Relaxed structures from a DFT study of Si2H6 adsorbed on bare Si0.5Ge0.5(100), with buckled dimers (p(2×2))

They can include metastable forms and reference structures, such as a clean host or a free molecule. Learned potentials proposed many of the starting structures, and made any amorphous part.

A slab (Ge28H22Si30), relaxed in r2SCAN+rVV10 with the first 32 atoms held:
80
Lattice="11.0667 0 0 0 11.0667 0 0 0 31" pbc="T T F"
H 3.598 0.842 5.015
H 9.121 0.841 5.006
H 4.704 1.916 5.021
H 10.257 1.954 5.036
H 0.807 3.582 5.037
H 6.372 3.599 5.017
H 1.93 4.685 5.029
H 7.483 4.721 5.046
H 9.133 6.326 5.044
H 3.584 6.371 5
H 4.724 7.489 5.036
H 10.237 7.505 5.044
H 0.831 9.102 5.049
H 6.342 9.119 5.042
H 1.928 10.234 5.017
H 7.467 10.225 5.018
Ge 2.767 0 5.959
Ge 8.3 0 5.959
Si 0 2.767 5.959
Ge 5.533 2.767 5.959
Ge 2.767 5.533 5.959
Si 8.3 5.533 5.959
Si 0 8.3 5.959
Si 5.533 8.3 5.959
Si 1.383 1.383 7.343
Ge 6.917 1.383 7.343
Si 4.15 4.15 7.343
Ge 9.683 4.15 7.343
Si 1.383 6.917 7.343
Si 6.917 6.917 7.343
Ge 4.15 9.683 7.343
Ge 9.683 9.683 7.343
Si 2.709 2.826 8.676
Si 0.048 5.517 8.7
Ge 5.542 5.519 8.724
Ge 2.768 8.261 8.742
Si 8.246 8.316 8.682
Si 5.536 11.065 8.721
Ge 0.007 0.04 8.76
Ge 8.347 2.72 8.786
Ge 4.098 1.413 9.993
Ge 9.657 6.917 9.966
Si 1.421 9.701 10.046
Si 1.352 4.137 10.15
Si 6.957 4.146 10.057
Si 9.735 1.387 10.238
Ge 4.168 6.891 10.229
Ge 6.889 9.674 10.167
Si 8.321 5.516 11.339
Ge 5.551 2.779 11.411
Ge 0.027 8.304 11.351
Si 2.774 11.058 11.375
Si 0.031 2.765 11.6
Ge 2.715 5.497 11.641
Si 5.529 8.302 11.631
Ge 8.335 11.054 11.63
Si 6.987 6.818 12.8
Si 1.504 1.351 12.864
Ge 9.591 4.195 12.886
Si 9.731 9.566 12.908
Si 4.034 9.696 12.869
Ge 6.955 1.486 13.026
Ge 1.342 7.054 12.971
Ge 4.068 3.988 13.051
Si 0.729 10.361 13.625
Si 4.836 0.659 13.657
Si 6.207 4.774 13.664
Si 10.578 6.01 14.122
Ge 8.81 7.703 14.134
Ge 3.135 2.192 14.54
Ge 7.911 3.251 14.531
Ge 2.382 8.791 14.477
H 6.969 9.48 16.003
Si 7.988 8.424 16.241
Si 0.006 5.463 16.34
H 1.006 4.363 16.378
H 7.35 7.285 16.949
H 0.567 6.652 17.034
H 9.847 5.027 17.058
H 9.084 8.981 17.075
